Relaxed surfaces of Sr16MoSi7O32 (P1)

Miller indices refer to the conventional cell with roughly a = 9.0 Å, b = 11.0 Å, c = 9.0 Å, alpha = 73.1°, beta = 102.6°, gamma = 73.1°. A slab's termination, or an adsorbate's site, needn't be the most stable one. Unless it was free, the lattice is the bulk crystal's, which may come from another functional.

A (010) slab (2 Mo, 64 O, 14 Si and 32 Sr atoms), relaxed in PBEsol with the first 56 atoms held:
112
Lattice="8.9951 0 0 -2.0664 8.9119 0 0 0 34.4272" pbc="T T F"
Sr 4.068 5.177 13.014
Sr 0.595 0.684 13.071
O 7.081 0.564 13.172
O 1.54 5.034 13.26
O 3.08 7.661 13.533
O -0.406 3.188 13.553
Si 0.991 3.784 14.178
Sr 7.471 5.668 14.205
Si 4.474 8.291 14.161
Sr 4.033 1.187 14.259
O 2.095 2.597 14.278
O 5.464 3.278 14.277
O 5.571 7.104 14.342
O -0.075 7.735 14.344
Sr 1.954 6.5 15.464
O 6.128 0.07 15.606
O 0.4 0.594 15.633
O 3.886 5.051 15.555
Sr 7.556 2.098 15.689
Si 5.044 3.937 15.748
O 0.567 4.376 15.668
Si -0.491 8.399 15.817
O 6.44 4.621 16.306
O 2.95 0.213 16.358
O 4.576 2.722 16.744
O -0.963 7.208 16.849
Sr 2.048 2.583 16.884
Sr 5.459 7.083 16.9
O 3.032 7.027 17.528
Sr 4.872 0.553 17.949
Sr -0.688 4.895 17.885
O -0.134 2.381 18.061
O 2.196 4.442 18.481
O 7.445 0.112 18.568
Mo 2.277 6.24 18.986
Si 7.809 1.643 19.081
O 6.485 2.566 19.205
Sr 4.646 3.991 19.209
O 6.233 5.939 19.188
Sr -0.942 8.605 19.158
O 2.855 1.547 19.27
O 1.19 7.584 19.514
O -0.52 5.077 20.421
O 8.542 1.443 20.559
Si 7.008 5.769 20.644
O 5.025 0.589 20.658
Sr 1.238 3.401 20.657
O 2.808 5.716 20.736
Sr 4.598 7.771 20.741
Si 3.564 1.298 20.75
O 7.22 7.307 21.216
O 3.804 2.832 21.331
O 2.542 0.491 21.749
O 6.057 4.901 21.665
Sr 6.418 2.404 21.807
Sr 0.839 6.87 21.901
O 6.247 2.798 8.223
Sr 5.122 0.571 8.28
Sr -0.071 5.599 8.282
O 0.142 3.338 8.478
O 3.871 7.264 8.598
O 2.295 5.067 8.735
O 7.669 0.437 8.82
Mo 7.823 2.249 9.027
O 1.261 7.521 9.178
Sr 4.897 4.564 9.288
O 6.792 6.228 9.336
Si 2.616 6.552 9.314
O 3.132 1.73 9.354
Sr 1.299 0.141 9.551
O 5.279 0.898 10.726
O -0.198 1.846 10.708
Sr 1.494 3.706 10.703
Si 3.836 1.658 10.84
O -0.144 5.458 10.817
Sr 4.927 8.107 10.827
Si 7.358 6.103 10.872
O 3.113 6.294 10.884
O 4.075 3.213 11.343
O -1.493 7.65 11.463
O 2.815 0.834 11.842
O 6.305 5.273 11.817
Sr 6.724 2.732 12.038
Sr 1.16 7.241 12.036
Sr 0.326 0.352 22.84
Sr 3.784 4.769 22.892
O 6.764 0.192 23.185
O 1.187 4.671 23.201
O 8.326 2.761 23.454
O 2.79 7.241 23.476
O 1.885 2.167 24.045
O 5.188 3.052 24.016
O 5.326 6.581 24.037
O -0.428 7.47 23.979
Sr 3.85 0.756 24.074
Si 0.752 3.337 24.071
Sr 7.278 5.161 24.112
Si 4.231 7.79 24.075
Sr 7.117 1.656 25.434
Sr 1.567 6.109 25.443
Si -0.795 7.971 25.535
O 0.157 0.276 25.603
Si 4.753 3.518 25.571
O 0.483 3.798 25.622
O 3.612 4.715 25.621
O 3.992 8.268 25.623
O 0.633 8.553 26.083
O 6.154 4.113 26.165
O 4.274 2.128 26.254
O -1.266 6.599 26.261
Sr 1.943 1.951 26.504
Sr 5.403 6.417 26.528

A (010) slab (2 Mo, 64 O, 14 Si and 32 Sr atoms), relaxed in PBEsol with the first 56 atoms held:
112
Lattice="8.9951 0 0 -2.0664 8.9119 0 0 0 34.1149" pbc="T T F"
O -0.147 2.944 12.214
Sr 5.128 0.812 12.571
Sr -0.374 5.382 12.636
O 3.615 7.21 12.747
O 8.011 0.359 13.167
O 2.199 4.941 13.254
Mo 8.092 2.157 13.673
Sr 4.874 4.522 13.844
Si 2.563 6.472 13.768
O 3.053 1.856 13.874
O 1.239 7.395 13.892
Sr -0.601 8.82 13.896
O 6.604 6.376 13.957
O 7.006 3.501 14.2
O 5.295 0.995 15.108
O 3.296 6.272 15.245
Si 3.828 1.686 15.33
O -0.221 5.418 15.344
Sr 4.987 8.23 15.343
O -0.372 1.633 15.422
Sr 1.419 3.689 15.427
Si 7.313 6.127 15.437
O 4.04 3.224 15.903
O -1.442 7.661 16.018
O 2.877 0.818 16.351
O 6.291 5.32 16.435
Sr 1.172 7.233 16.494
Sr 6.654 2.787 16.587
Sr 4.068 5.177 17.528
Sr 0.595 0.684 17.585
O 7.081 0.564 17.686
O 1.54 5.034 17.774
O 3.08 7.661 18.047
O -0.406 3.188 18.067
Si 0.991 3.784 18.692
Sr 7.471 5.668 18.719
Si 4.474 8.291 18.675
Sr 4.033 1.187 18.774
O 2.095 2.597 18.792
O 5.464 3.278 18.791
O 5.571 7.104 18.856
O -0.075 7.735 18.858
Sr 1.954 6.5 19.979
O 6.128 0.07 20.12
O 0.4 0.594 20.147
O 3.886 5.051 20.069
Sr 7.556 2.098 20.203
O 0.567 4.376 20.182
Si 5.044 3.937 20.262
Si -0.491 8.399 20.332
O 6.44 4.621 20.82
O 2.95 0.213 20.872
O 4.576 2.722 21.258
Sr 2.048 2.583 21.398
Sr 5.459 7.083 21.414
O -0.963 7.208 21.363
Sr 0.736 1.299 7.887
Sr 4.22 5.695 7.929
O 7.398 1.06 8.071
O 1.904 5.564 8.065
O -0.033 3.644 8.231
O 3.423 8.024 8.251
O 2.48 2.991 8.816
Si 1.38 4.229 8.819
O 5.955 7.423 8.831
O 0.127 8.375 8.838
Si 4.824 8.63 8.829
Sr 4.44 1.513 8.967
O 5.568 3.748 8.973
Sr -0.98 6.098 9.035
Sr 7.699 2.568 10.091
O 0.719 1.108 10.325
O 0.981 4.796 10.347
Sr 2.264 6.986 10.276
O 6.443 0.243 10.37
O 4.187 5.563 10.366
Si -0.209 8.864 10.378
Si 5.299 4.375 10.474
O 3.276 0.554 10.979
O 6.733 5.025 10.98
O -0.64 7.535 11.257
O 4.836 3.169 11.499
Sr 2.257 3.001 11.59
Sr 5.778 7.416 11.555
O 3.023 6.95 22.158
Sr 4.842 0.526 22.438
Sr -0.684 4.935 22.39
O -0.246 2.368 22.603
O 2.088 4.417 23.098
O 7.415 0.077 23.185
Si 7.68 1.656 23.638
O 6.311 5.919 23.558
Mo 2.147 6.216 23.6
O 2.986 1.559 23.706
O 6.26 2.437 23.683
Sr 4.568 4.017 23.71
Sr -1.07 8.748 23.778
O 0.992 7.578 23.931
O 8.327 1.645 25.148
O -0.569 4.983 25.058
Si 6.946 5.706 25.086
Sr 1.276 3.272 25.159
Sr 4.593 7.587 25.212
Si 3.515 1.256 25.28
O 2.396 5.84 25.428
O 4.933 0.411 25.475
O 7.122 7.233 25.676
O 3.788 2.784 25.816
O 5.809 4.864 25.878
O 2.233 0.558 25.995
Sr 6.185 2.549 26.165
Sr 0.506 7.152 26.253

A (101) slab (3 Mo, 96 O, 21 Si and 48 Sr atoms), relaxed in PBEsol with the first 64 atoms held:
168
Lattice="11.1069 0 0 -0.1094 14.2044 0 0 0 30.1534" pbc="T T F"
Sr 2.848 3.395 12.356
Sr 8.515 6.994 12.41
Sr 2.9 10.45 12.421
Sr 8.425 14.08 12.466
Sr 7.564 3.381 12.694
Sr 1.895 6.969 12.748
Sr 1.856 14.002 12.742
Sr 7.437 10.527 12.757
O 4.022 12.738 13.257
O 9.575 4.652 13.355
O 4.034 5.934 13.368
O 9.516 11.76 13.388
O 6.673 5.632 13.535
O 1.055 4.684 13.728
O 1.009 11.716 13.877
O 6.587 12.778 13.856
O 10.716 6.979 13.998
O 10.739 14.06 14.01
Sr 10.743 2.234 14.139
Sr 5.214 8.134 14.077
Sr 10.736 9.373 14.111
O 5.214 10.46 14.118
Sr 5.266 0.888 14.179
Si 10.747 5.375 14.25
O 8.257 1.515 14.308
O 2.703 1.729 14.28
O 8.126 8.684 14.344
O 2.547 8.856 14.313
Si 5.144 12.07 14.275
Si 10.702 12.46 14.303
Mo 5.166 4.878 14.416
O 5.815 3.194 14.493
Si 2.363 1.347 15.843
O 10.552 5.016 15.844
O 4.813 12.424 15.843
Si 7.963 1.802 15.897
Sr 7.946 5.746 15.943
Si 2.246 8.455 15.874
Si 7.814 8.878 15.946
O 10.417 12.135 15.88
Sr 2.237 11.565 16.029
O 2.162 13.94 16.04
Sr 2.053 4.439 16.056
O 4.381 4.967 16.057
O 2.154 6.854 16.089
Sr 7.878 12.876 16.098
O 0.934 2.076 16.303
O 8.039 3.384 16.263
O 6.366 8.156 16.31
O 0.823 9.185 16.338
O 6.542 1.083 16.365
O 7.783 10.454 16.387
O 9.109 1.035 16.816
O 3.502 1.97 16.854
O 8.946 8.087 16.856
O 3.391 9.122 16.86
Sr 5.585 3.27 17.414
Sr 5.423 10.42 17.35
Sr -0.017 14.019 17.403
Sr 0.003 6.9 17.46
Sr 4.54 6.822 17.736
Sr 10.139 10.406 17.687
Sr 4.47 13.993 17.742
Sr 10.121 3.347 17.751
Sr 5.102 3.834 7.803
Sr 5.04 10.709 7.81
O 2.721 3.768 7.92
Sr 10.616 6.664 8.009
O 7.278 4.242 8.321
O 1.755 6.316 8.331
Sr 10.641 13.665 8.343
O 7.135 11.283 8.433
O 8.246 6.845 8.638
O 4.32 12.758 8.601
O 2.816 10.569 8.653
O 1.85 13.937 8.705
O 8.184 13.875 8.714
O 9.765 4.701 8.918
Si 2.62 5.066 8.922
O 9.613 11.649 9.041
Si 8.239 5.275 9.139
O 4.164 5.603 9.121
Sr 8.033 2.008 9.242
O 10.954 8.683 9.245
O 5.365 8.796 9.233
Mo 2.624 12.345 9.201
Si 8.117 12.316 9.232
O 10.846 1.725 9.298
O 5.449 2.009 9.303
Sr 2.546 8.345 9.314
Sr 8.066 9.142 9.292
Sr 2.26 1.947 9.355
O 2.025 4.524 10.378
O 7.878 5.184 10.761
Si 10.814 8.4 10.838
Si 5.232 9.04 10.839
Si 10.719 1.329 10.875
Si 5.225 1.997 10.92
O 1.836 12.092 10.863
O 7.742 12.263 10.854
Sr 5.289 13.007 10.873
Sr 10.738 4.401 11.015
O 10.547 13.919 11.034
Sr 5.457 5.894 11.059
O 10.827 6.801 11.134
Sr 10.629 11.464 11.138
O 5.178 10.613 11.232
O 3.794 1.281 11.334
O 3.869 8.273 11.424
O 9.431 9.123 11.429
O 9.35 2.054 11.46
O 5.222 3.517 11.536
O 6.512 8.331 11.629
O 6.444 1.143 11.66
O 0.856 1.979 11.746
O 0.934 9.105 11.695
O 6.66 5.464 18.243
O 6.56 12.839 18.319
O 1.025 4.698 18.542
O 0.982 11.773 18.506
O 9.184 12.6 18.496
O 3.61 11.711 18.735
O 3.66 4.596 18.848
O 9.232 5.544 18.769
Sr 7.804 0.831 18.986
O 2.362 6.965 18.989
O 2.272 14.067 19
Sr 2.243 2.286 19.087
O 7.945 3.202 19.096
Sr 2.176 9.35 19.121
O 10.938 1.556 19.246
Si 7.808 4.814 19.248
Sr 7.797 7.8 19.17
O 5.367 1.534 19.315
O 5.403 8.553 19.31
O 10.911 8.665 19.338
Si 2.256 12.475 19.302
Si 2.3 5.386 19.361
Mo 7.685 11.806 19.43
O 8.39 10.147 19.485
Sr 10.621 12.451 20.729
Si 10.495 1.543 20.846
O 7.495 5.115 20.815
Si 4.943 1.389 20.913
Sr 10.641 5.462 20.877
Si 4.954 8.433 20.9
O 2.104 12.203 20.911
O 8.97 0.951 21.002
Sr 4.878 4.507 20.986
O 2.119 5.166 20.971
Si 10.518 8.665 20.958
O 3.444 2.093 21.099
O 3.462 9.16 21.086
Sr 4.605 11.516 21.142
O 6.976 11.89 21.082
O 9.041 7.958 21.168
O 10.479 3.099 21.405
O 4.788 6.867 21.353
O 4.688 14.026 21.377
O 0.328 0.464 21.64
O 10.475 10.187 21.582
O 0.417 7.628 21.724
O 5.897 2.363 21.814
Sr 8.082 2.976 21.838
O 5.899 9.327 21.87
Sr 2.526 0.14 22.053
Sr 8.077 9.921 22.1
Sr 2.57 7.208 22.155

A (001) slab (2 Mo, 64 O, 14 Si and 32 Sr atoms), relaxed in PBEsol with the first 54 atoms held:
112
Lattice="9.1483 0 0 3.2592 10.618 0 0 0 31.9311" pbc="T T F"
Sr 7.13 3.429 11.922
Sr 1.49 4.628 12.036
O 4.005 4.577 12.287
O 5.475 9.908 12.359
Sr 4.103 7.277 12.489
O 7.9 8.753 12.674
O 1.634 2.259 13.116
O 10.625 6.807 13.258
Si 6.554 9.263 13.412
O 4.976 2.438 13.6
O 11.69 9.2 13.634
O 8.174 1.813 13.709
Si 4.636 4.057 13.713
Sr 7.981 6.478 13.826
Sr 6.265 0.133 14.008
O 6.085 4.797 14.008
Si 9.583 2.554 14.164
O 9.222 4.174 14.224
O 5.817 8 14.21
Si 10.924 7.956 14.409
O 6.904 10.352 14.603
O 3.63 4.333 14.975
O 9.519 8.426 15.082
Sr 4.194 9.977 15.315
O 2.807 7.341 15.519
Sr 3.49 1.908 15.746
O 0.916 2.06 15.653
Sr 7.162 3.31 15.81
Sr 5.069 6.357 16.015
Sr 1.6 5.056 16.121
O 7.619 6.298 16.274
O 5.806 1.045 16.374
Sr 7.691 8.877 16.546
O 11.463 10.475 16.68
O 5.023 8.474 17.283
Si 6.859 0.367 17.439
O 5.685 4.338 17.385
O 2.702 0.274 17.608
O 8.577 4.21 17.716
Si 8.174 5.82 17.742
Sr 11.506 8.184 17.845
O 2.398 3.484 18.026
O 3.501 5.906 17.99
Sr 0.62 1.792 18.108
O 9.615 6.578 18.06
O 9.378 9.717 18.232
Mo 4.131 4.136 18.283
Si 5.288 9.619 18.431
O 7.256 1.436 18.625
O 7.154 6.213 18.947
O 3.882 10.017 19.14
Sr 4.457 0.779 19.379
O 6.382 9.079 19.534
O 4.727 3.132 19.681
O 9.748 3.363 8.123
O 6.913 0.981 8.205
Sr 7.418 3.203 8.152
O 11.094 7.884 8.302
Sr 11.959 10.133 8.357
O 4.363 6.683 8.499
Sr 9.787 5.867 8.612
Si 3.16 7.383 9.289
O 1.285 0.912 9.418
O 7.014 5.018 9.409
Si 1.083 2.558 9.491
O 8.082 7.447 9.588
Mo 6.07 0.791 9.874
Sr 4.452 4.749 9.851
O 5.607 2.593 10.029
O 2.425 3.285 10.092
Sr 6.133 9.011 10.055
O 3.697 8.644 10.225
O 2.388 6.322 10.338
Si 7.337 6.245 10.422
O 10.633 10.217 10.427
O 4.617 0.007 10.569
O 8.995 2.767 10.585
O 5.969 6.738 11.14
Sr 9.757 8.147 11.238
O 8.45 5.702 11.511
Sr 0.126 0.412 11.724
Sr 3.474 1.775 11.732
Sr 7.154 3.655 19.828
Sr 10.508 5.059 19.815
Sr 5.101 6.715 20.11
Sr 8.537 7.906 20.186
O 9.376 2.756 20.366
O 10.975 7.912 20.434
O 2.573 1.469 20.682
Sr 11.262 10.468 20.666
Si 1.267 2.073 21.433
O 8.781 5.614 21.38
O 2.945 5.796 21.606
O 8.736 10.069 21.561
O 6.348 1.997 21.746
O 6.133 5.113 21.702
Si 2.67 7.434 21.781
O 4.061 8.258 21.792
Sr 4.155 3.466 21.995
Sr 5.747 9.925 21.954
O 0.465 0.864 22.222
Si 7.461 5.775 22.401
Si 5.598 0.783 22.581
O 1.675 3.2 22.555
O 7.341 7.428 22.569
O 4.121 1.15 23.095
O 10.894 7.597 23.135
Sr 10.294 5.285 23.325
Sr 8.072 2.368 23.388
O 7.945 4.917 23.736
Sr 9.027 8.752 23.709
O 6.652 0.375 23.776

A (100) slab (2 Mo, 64 O, 14 Si and 32 Sr atoms), relaxed in PBEsol with the first 56 atoms held:
112
Lattice="8.9951 0 0 -3.1797 10.642 0 0 0 32.1522" pbc="T T F"
Sr 2.523 1.299 12.144
Sr 2.849 10.392 12.131
O 5.422 10.391 12.266
O 6.86 5.024 12.413
Sr 5.443 7.723 12.671
O 0.348 5.994 12.923
O 6.141 2.104 13.132
O 2.768 8.107 13.284
Si -1.113 5.637 13.542
O 0.494 1.86 13.714
O 3.866 5.758 13.749
Si 0.079 0.245 13.762
Sr 0.195 8.509 13.928
O 3.65 2.637 13.957
Sr 1.741 4.236 14.157
O -1.727 10.109 14.225
Si 5.043 1.816 14.298
O -1.822 6.908 14.34
O 4.631 0.216 14.381
Si 3.133 7.045 14.501
O -0.873 4.512 14.736
O 4.719 10.632 14.855
O 1.808 6.577 15.306
Sr 5.557 4.916 15.52
O 4.184 7.705 15.574
O 5.584 2.275 15.771
Sr 2.536 1.031 15.93
Sr 8.093 2.321 15.921
Sr 6.366 8.714 16.212
Sr 2.88 10.004 16.222
O -0.101 8.79 16.394
O 1.38 3.409 16.518
Sr -0.031 6.027 16.62
O 0.598 0.473 17.224
O 3.798 4.49 17.158
O 6.514 6.526 17.316
O 7.126 3.955 17.627
Si 2.331 4.019 17.712
O 3.967 0.212 17.854
Si 0.367 9.243 17.898
O 7.092 0.916 18.049
Sr 3.631 6.902 17.963
Sr 5.157 2.436 18.246
O 1.764 8.466 18.315
O 4.885 9.149 18.334
Si 8.489 0.11 18.359
O 1.556 5.299 18.427
Mo 6.595 5.37 18.782
O 2.543 2.901 18.912
O -0.79 8.994 19.001
Sr -0.078 3.162 19.524
O 5.509 4.367 19.821
O 0.043 0.478 19.866
Sr 2.571 0.651 20.092
O -1.644 6.415 20.069
Sr 2.794 10.005 20.088
O 3.512 7.191 8.15
O 5.332 1.166 8.155
Sr 4.234 4.919 8.258
Sr 2.006 9.119 8.393
Sr 3 1.465 8.5
O 2.365 3.777 8.782
O -0.309 9.904 9.011
O 5.953 7.973 9.106
O 5.907 3.619 9.435
O 0.304 7.362 9.47
Si 4.433 7.572 9.458
Si 5.731 1.961 9.55
Sr 5.73 10.364 9.877
Sr -1.677 5.865 10.012
Si 1.448 3.51 10.115
O 1.163 1.868 10.17
O 0.081 4.348 10.168
O 3.642 8.804 10.228
O 7.02 1.256 10.261
O 4.465 6.213 10.439
O 4.392 1.801 10.537
Mo -0.34 8.794 10.514
Sr 1.89 6.472 11.205
O 2.258 3.88 11.518
O -1.424 7.799 11.579
O 0.413 9.847 11.799
Sr 8.049 2.784 11.865
Sr 4.681 4.003 11.881
Sr 0.713 7.085 20.352
Sr 6.243 8.488 20.428
O 4.899 1.541 20.626
O 3.159 7.141 20.602
Sr 3.451 4.633 21.031
O 7.362 2.617 21.237
O 0.809 4.747 21.345
O 0.977 9.404 21.604
Si 5.876 2.218 21.77
Si 3.878 7.534 22.048
O 4.211 9.173 21.95
O -1.61 9.897 22.028
O 1.412 2.235 22.079
O 5.228 6.671 22.119
Sr 6.988 5.096 22.197
Sr 8.586 0.709 22.299
O 5.07 3.452 22.475
Si 1.007 3.737 22.642
Si -0.288 9.199 22.682
O -0.412 7.56 22.868
O 6.103 1.109 22.976
O 2.868 7.342 23.324
O 2.381 4.187 23.44
Sr 3.447 1.958 23.503
O -0.234 4.04 23.652
Sr 2.462 9.645 23.693
O 0.166 10.055 24.029
Sr 1.05 6.151 24.105

A (10-1) slab (2 Mo, 64 O, 14 Si and 32 Sr atoms), relaxed in PBEsol with the first 48 atoms held:
112
Lattice="11.1069 0 0 -5.2596 9.9883 0 0 0 29.7123" pbc="T T F"
Sr 5.509 1.636 12.427
Sr 2.64 6.602 12.403
O 4.281 3.79 12.543
O 1.681 4.28 12.58
O 1.642 8.934 12.611
O -0.944 9.307 12.573
Mo 5.753 8.249 12.816
Si 8.416 3.397 12.904
O 4.968 6.61 12.93
O 2.582 1.794 12.994
O 0.033 6.824 12.977
O 8.085 1.835 13.282
Si 2.867 3.375 13.294
Si 0.228 8.423 13.311
O -1.247 3.828 13.605
O 7.294 4.426 13.556
O -3.846 9.142 13.556
Sr 0.043 1.587 13.738
Sr -2.574 6.736 13.708
O 4.622 9.314 13.856
O 5.434 1.662 14.801
Sr 5.128 4.96 14.812
O 2.742 6.608 14.818
Sr 3.256 0.3 14.901
O 2.905 3.693 14.889
Sr 0.591 5.237 14.885
O 0.196 8.7 14.911
Sr 2.483 9.949 14.881
Sr 8.429 3.541 15.925
O 1.165 0.906 16.112
O -1.573 5.859 16.063
O 6.954 6.406 16.124
Sr 5.802 8.639 16.067
O 9.705 1.358 16.153
Si 5.526 1.884 16.409
Si 2.834 6.847 16.416
O 0.313 3.421 16.553
O -2.393 8.38 16.621
O 5.866 3.452 16.767
Si -2.705 6.782 16.839
O 3.135 8.414 16.792
Si 0.018 1.837 16.865
O 6.665 0.882 17.048
O 4.097 1.435 17.145
O 3.978 5.871 17.098
O 1.41 6.395 17.152
Sr 2.799 3.602 17.27
Sr 0.217 8.624 17.306
O 5.224 1.125 7.819
O 2.639 6.216 7.808
Sr 3.105 0.143 7.995
Sr 0.626 5.046 7.989
O 0.93 0.345 8.962
Sr 8.062 3.444 8.966
O -1.449 5.405 8.963
O 9.674 1.7 9.068
O 7.188 6.296 9.073
Sr 5.531 8.078 9.059
O -1.82 8.121 9.192
Si 5.372 1.68 9.324
O 0.928 3.067 9.286
Si 2.798 6.713 9.334
Si 0.105 1.65 9.606
O 5.612 3.284 9.582
Si -2.402 6.618 9.617
O 2.99 8.316 9.645
O 3.898 1.305 10.05
O 4.04 5.977 10.13
O 1.372 6.222 10.089
O 6.513 0.901 10.223
Sr 3.146 3.674 10.266
Sr 0.432 8.58 10.265
Sr 8.703 0.456 11.133
O 0.039 1.376 11.246
Sr 6.199 5.275 11.192
O -2.311 6.431 11.247
O 6.498 8.047 11.174
O 8.414 3.537 11.281
Sr -0.394 4.805 11.331
Sr -2.975 9.94 11.333
Sr 8.785 0.35 18.347
Sr -0.398 5.02 18.412
Sr 5.987 5.493 18.407
O -2.702 6.353 18.415
O 0.071 1.524 18.453
O 8.615 3.1 18.487
O 5.643 8.556 18.47
Sr -3.14 9.871 18.631
O 1.692 4.27 19.44
Sr 5.074 1.6 19.465
Sr 2.586 6.607 19.464
O -0.906 9.263 19.515
O 4.336 4.019 19.648
O 1.769 9.014 19.595
O 0.164 6.954 20.013
Si 5.582 8.479 20.126
O 2.687 1.964 20.163
Mo 8.208 3.48 20.217
Si 0.337 8.553 20.346
Si 2.878 3.584 20.361
O 4.791 7.063 20.521
O -1.256 4.263 20.582
O -3.976 8.51 20.635
O 7.075 2.071 20.655
Sr 0.153 2.174 20.677
Sr -2.265 6.833 20.735
O 4.724 9.795 20.683
O 7.272 4.898 21.025
Sr 7.837 0.109 21.721
Sr 5.072 5.117 21.819
O 2.934 4.178 21.856
O 0.49 9.013 21.877

A (111) slab (2 Mo, 64 O, 14 Si and 32 Sr atoms), relaxed in PBEsol with the first 48 atoms held:
112
Lattice="12.1273 0 0 3.8227 11.5244 0 0 0 26.64" pbc="T T F"
O 6.241 5.751 11.503
O 10.44 0.056 11.611
O 10.935 7.641 11.713
O 3.023 1.897 11.763
Sr 5.142 3.332 11.799
Sr 1.517 3.745 11.83
Sr 13.064 9.141 11.797
Sr 9.516 9.569 11.83
Si 11.215 1.488 11.931
Si 11.782 6.274 11.94
Sr 3.838 6.819 11.929
Si 6.992 7.167 11.926
Si 3.802 0.487 11.99
Sr 8.067 1.051 12.038
Sr 8.9 4.681 11.978
Sr 4.658 10.413 12.106
O 13.393 6.57 12.206
O 5.404 0.71 12.338
O 10.201 2.707 12.292
O 5.875 8.306 12.297
O 11.197 5.412 13.213
O 6.963 11.137 13.203
O 12.087 1.16 13.303
O 7.186 3.227 13.337
O 7.871 6.816 13.282
O 14.913 9.178 13.412
O 3.909 4.817 13.506
O 11.785 10.539 13.483
O 1.631 3.62 14.352
O 9.548 9.349 14.354
Sr 11.076 3.271 14.631
Sr 7.026 9.053 14.613
Sr 14.177 11.348 14.631
O 8.99 1.707 14.675
Si 3.248 3.873 14.679
Sr 6.241 5.437 14.716
Sr 13.278 6.176 14.717
Si 11.163 9.6 14.674
Sr 5.468 0.56 14.815
O 4.035 2.455 14.795
Si 7.943 2.938 14.781
O 11.937 8.185 14.806
Sr 1.896 1.031 14.865
Sr 9.833 6.745 14.896
Mo 3.762 8.569 14.885
O 4.749 10.195 14.894
O 8.721 4.357 15.155
O 5.163 7.497 15.275
O 11.389 11.026 7.913
O 3.307 5.314 7.951
O 15.038 9.558 7.959
O 6.83 4.055 8.077
Sr 14.075 7.343 8.338
O 5.114 8.077 8.64
O 3.951 2.653 8.745
Sr 5.646 0.888 8.783
O 11.975 8.433 8.757
O 9.496 2.115 8.897
Si 11.097 9.818 8.946
Sr 13.616 11.323 8.921
Si 3.096 4.057 8.968
Sr 5.486 5.761 8.957
O 9.495 9.437 9.02
Mo 8.067 3.298 9.106
O 1.54 3.587 9.1
Si 4.022 9.221 9.097
Sr 11.332 3.57 9.166
O 9.203 4.785 9.326
Sr 7.093 9.295 9.251
Sr 2.045 1.241 9.509
Sr 10.055 7.006 9.471
O 4.901 10.519 9.596
O 6.96 2.217 10.17
O 3.107 8.584 10.344
O 3.582 4.71 10.444
O 11.509 10.478 10.437
O 7.611 11.224 10.531
O 11.636 5.383 10.587
O 12.218 1.902 10.716
O 7.998 7.67 10.729
O 6.847 2.575 15.928
O 14.59 7.792 15.869
O 3.334 4.636 16.118
O 11.255 10.393 16.095
O 11.458 5.316 16.237
O 7.319 11.104 16.161
O 11.81 1.494 16.265
O 7.732 7.293 16.406
O 13.889 11.067 17.089
Sr 4.886 3.097 17.202
O 5.962 5.318 17.2
Sr 12.828 8.788 17.16
Sr 7.89 0.831 17.283
Sr 3.734 6.506 17.476
Si 3.947 0.217 17.643
O 5.489 0.758 17.55
Si 10.943 0.858 17.559
Si 11.898 5.934 17.75
Si 6.812 6.652 17.671
Sr 9.343 4.438 17.84
O 13.448 6.427 17.809
Sr 5.278 10.159 17.821
O 2.981 1.56 17.852
O 10.957 7.304 17.9
O 9.872 2.033 18.017
O 5.738 7.788 18.2
Sr 13.013 2.72 18.257
Sr 8.905 8.463 18.351
O 12.105 0.501 18.644
O 11.566 4.692 18.749
O 7.529 10.517 18.687
O 7.966 6.274 18.765
